Relaxed structures: Pbam Pb3O4(100) on Fm-3m SrF2(110)

2 cells of Pb3O4(100) on 3 of SrF2(110), with [001] along [1-1-2]; the film is strained by +2.8% and +1.2% in the plane and −1.1% along its normal. The learned potential PET-MAD placed the film on the substrate, for up to three pairs of terminations. DFT then relaxed up to 6 Å on each side of the interface, with the rest of the substrate held and the rest of the film rigid, and the same atoms of each slab alone.

The interface (54 F, 56 O, 42 Pb and 27 Sr atoms), relaxed in r2SCAN+rVV10:
179
Lattice="4.0827 5.7739 0 -8.1655 5.7739 0 0 0 56" pbc="T T F"
F -6.123 4.419 7.554
F -2.04 4.419 7.554
F 2.042 4.419 7.554
F -6.123 7.128 7.562
F -2.04 7.128 7.562
F 2.042 7.128 7.562
Sr 0 0 7.689
Sr -4.083 5.774 7.689
Sr 0 5.774 7.689
Sr -2.042 2.887 9.513
Sr 2.04 2.887 9.513
Sr -2.042 8.661 9.513
F 0.001 1.447 9.601
F -4.082 4.326 9.6
F 0.001 4.326 9.6
F -4.082 7.221 9.601
F 0.001 7.221 9.601
F -4.082 10.1 9.6
Sr -0.001 0 11.638
F -2.041 1.446 11.604
F -2.041 4.326 11.602
F 2.042 4.326 11.602
Sr -4.083 5.774 11.638
Sr -0.001 5.774 11.638
F -6.124 7.22 11.604
F -2.041 7.22 11.604
F -2.041 10.1 11.602
F 0 1.444 13.659
Sr -2.041 2.887 13.659
Sr 2.041 2.887 13.659
F -4.083 4.33 13.659
F 0 4.33 13.659
F -4.083 7.217 13.659
F 0 7.217 13.659
Sr -2.041 8.661 13.659
F -4.083 10.104 13.659
Sr 0 0 15.701
F -2.041 1.444 15.701
F -6.124 4.33 15.701
F -2.041 4.33 15.701
F 2.041 4.33 15.701
Sr -4.083 5.774 15.701
Sr 0 5.774 15.701
F -6.124 7.217 15.701
F -2.041 7.217 15.701
F 0 1.444 17.742
Sr -2.041 2.887 17.742
Sr 2.041 2.887 17.742
F -4.083 4.33 17.742
F 0 4.33 17.742
F -4.083 7.217 17.742
F 0 7.217 17.742
Sr -2.041 8.661 17.742
F -4.083 10.104 17.742
Sr 0.004 5.761 19.741
F -6.107 4.335 19.776
F -2.066 4.322 19.813
F 2.043 4.319 19.788
Sr -4.075 5.775 19.792
Sr 4.066 5.78 19.774
F -6.121 7.201 19.787
F -2.028 7.214 19.769
F 2.023 7.224 19.785
F -0.087 1.447 21.796
F -0.023 4.292 21.759
F -4.005 7.246 21.827
F 0.017 7.199 21.779
Sr -6.133 8.602 21.844
Sr -2.008 8.672 21.782
F -4.051 10.071 21.797
Sr -2.075 2.899 21.922
F -4.105 4.388 21.918
F -6.168 6.929 23.585
Sr 0.045 5.682 23.667
F 1.995 4.323 23.781
Sr 4.021 5.709 23.77
F -1.86 7.203 23.821
F -2.048 4.445 23.936
Sr -4.046 5.944 23.907
F 1.985 7.133 23.916
F -2.01 9.913 23.982
Pb -1.172 8.716 25.72
O -3.15 7.916 26.218
O -4.214 11.084 26.233
O -4.945 5.162 26.29
O -6.289 8.128 26.407
Pb 0.161 3.592 27.246
Pb -6.542 6.156 27.333
Pb 2.158 6.539 27.28
Pb -4.521 9.098 27.296
Pb -3.089 5.855 27.567
O -0.037 1.556 28.277
O 2.041 4.469 28.257
O -2.91 10.084 28.444
O -4.76 7.067 28.478
O -0.645 4.189 29.517
O 1.385 7.081 29.516
O -3.903 4.423 29.605
O -1.954 7.199 29.63
Pb -1.84 9.367 30.457
Pb 1.145 2.926 30.581
Pb -2.399 3.258 30.615
Pb 3.207 5.8 30.578
Pb -0.354 6.153 30.613
Pb -3.909 6.502 30.817
O -0.817 2.152 31.602
O 1.224 5.038 31.602
O -2.088 5.208 31.709
O -0.047 8.095 31.709
O -6.169 8.088 32.88
O -4.128 10.975 32.88
O -4.896 5.035 32.993
O -2.855 7.921 32.993
Pb 0.185 3.599 33.923
Pb 2.226 6.486 33.923
Pb -2.912 5.796 34.035
Pb -6.467 6.142 33.976
Pb -0.871 8.683 34.035
Pb -4.426 9.029 33.976
O 0.13 1.474 34.968
O 2.171 4.361 34.968
O -4.721 7.08 35.08
O -2.68 9.967 35.08
O -0.64 4.196 36.243
O 1.402 7.083 36.243
O -3.953 4.367 36.35
O -1.912 7.254 36.35
Pb 1.169 2.912 37.291
Pb -2.387 3.258 37.345
Pb 3.21 5.799 37.291
Pb -0.346 6.145 37.345
Pb -3.896 6.493 37.398
Pb -1.855 9.379 37.398
O -0.817 2.152 38.336
O 1.224 5.038 38.336
O -2.088 5.208 38.443
O -0.047 8.095 38.443
O -6.169 8.088 39.614
O -4.128 10.975 39.614
O -4.896 5.035 39.727
O -2.855 7.921 39.727
Pb 0.185 3.599 40.657
Pb -6.467 6.142 40.71
Pb 2.226 6.486 40.657
Pb -4.426 9.029 40.71
Pb -2.912 5.796 40.769
Pb -0.871 8.683 40.769
O 0.13 1.474 41.702
O 2.171 4.361 41.702
O -4.721 7.08 41.814
O -2.68 9.967 41.814
O -0.64 4.196 42.977
O 1.402 7.083 42.977
O -3.953 4.367 43.084
O -1.912 7.254 43.084
Pb 1.179 2.908 44.048
Pb 3.22 5.795 44.048
Pb -2.376 3.257 44.074
Pb -0.334 6.144 44.074
Pb -3.901 6.496 44.101
Pb -1.86 9.383 44.101
O -0.817 2.153 45.07
O 1.224 5.04 45.07
O -2.089 5.218 45.175
O -0.048 8.105 45.175
O -6.162 8.095 46.333
O -4.121 10.982 46.333
O -4.798 4.966 46.422
O -2.757 7.853 46.422
Pb 0.357 3.479 47.446
Pb -2.883 5.777 47.409
Pb 2.398 6.366 47.446
Pb -0.841 8.664 47.409
Pb -6.386 6.088 47.495
Pb -4.345 8.975 47.495
O 0.203 1.424 48.373
O 2.244 4.311 48.373
O -4.607 6.997 48.393
O -2.566 9.884 48.393

The strained slab of Pbam Pb3O4(100) alone (56 O and 42 Pb atoms), relaxed in r2SCAN+rVV10:
98
Lattice="4.0827 5.7739 0 -8.1655 5.7739 0 0 0 35.84" pbc="T T F"
O -4.979 5.077 6.899
O -2.938 7.964 6.899
O -6.271 8.156 6.88
O -4.229 11.043 6.88
Pb 0.174 3.6 7.832
Pb -3.093 5.908 7.839
Pb -6.542 6.183 7.793
Pb 2.216 6.486 7.832
Pb -1.051 8.794 7.839
Pb -4.501 9.07 7.793
O 0.033 1.535 8.844
O 2.074 4.421 8.844
O -2.682 9.949 8.95
O -4.724 7.062 8.951
O -0.635 4.172 10.098
O 1.407 7.059 10.098
O -3.953 4.351 10.201
O -1.912 7.237 10.201
Pb 1.16 2.904 11.154
Pb -2.39 3.247 11.184
Pb 3.202 5.791 11.154
Pb -0.349 6.133 11.184
Pb -3.895 6.474 11.243
Pb -1.854 9.361 11.243
O -0.816 2.138 12.177
O 1.226 5.025 12.177
O -2.086 5.195 12.283
O -0.045 8.082 12.283
O -6.168 8.074 13.455
O -4.126 10.961 13.455
O -4.895 5.021 13.567
O -2.853 7.908 13.567
Pb 0.186 3.586 14.498
Pb 2.228 6.473 14.498
Pb -2.911 5.783 14.609
Pb -6.466 6.129 14.551
Pb -0.869 8.67 14.609
Pb -4.424 9.016 14.551
O 0.131 1.46 15.543
O 2.173 4.347 15.543
O -4.72 7.067 15.654
O -2.678 9.954 15.654
O -0.638 4.182 16.818
O 1.403 7.069 16.818
O -3.952 4.354 16.925
O -1.91 7.24 16.925
Pb 1.171 2.898 17.866
Pb -2.385 3.244 17.92
Pb 3.212 5.785 17.866
Pb -0.344 6.131 17.92
Pb -3.895 6.479 17.973
Pb -1.853 9.366 17.973
O -0.816 2.138 18.911
O 1.226 5.025 18.911
O -2.086 5.195 19.017
O -0.045 8.082 19.017
O -6.168 8.074 20.189
O -4.126 10.961 20.189
O -4.895 5.021 20.301
O -2.853 7.908 20.301
Pb 0.186 3.586 21.232
Pb 2.228 6.473 21.232
Pb -2.911 5.783 21.343
Pb -6.466 6.129 21.285
Pb -0.869 8.67 21.343
Pb -4.424 9.016 21.285
O 0.131 1.46 22.277
O 2.173 4.347 22.277
O -4.72 7.067 22.388
O -2.678 9.954 22.388
O -0.638 4.182 23.552
O 1.403 7.069 23.552
O -3.952 4.354 23.659
O -1.91 7.24 23.659
Pb 1.181 2.895 24.623
Pb -2.374 3.243 24.649
Pb 3.222 5.782 24.623
Pb -0.333 6.13 24.649
Pb -3.899 6.483 24.676
Pb -1.858 9.37 24.676
O -0.815 2.14 25.645
O 1.226 5.027 25.645
O -2.087 5.204 25.749
O -0.046 8.091 25.749
O -6.161 8.082 26.907
O -4.12 10.969 26.907
O -4.796 4.952 26.997
O -2.755 7.839 26.997
Pb 0.359 3.465 28.021
Pb -2.881 5.763 27.984
Pb 2.4 6.352 28.021
Pb -0.84 8.65 27.984
Pb -6.384 6.075 28.069
Pb -4.343 8.962 28.069
O 0.204 1.41 28.948
O 2.246 4.297 28.948
O -4.606 6.983 28.968
O -2.564 9.87 28.968
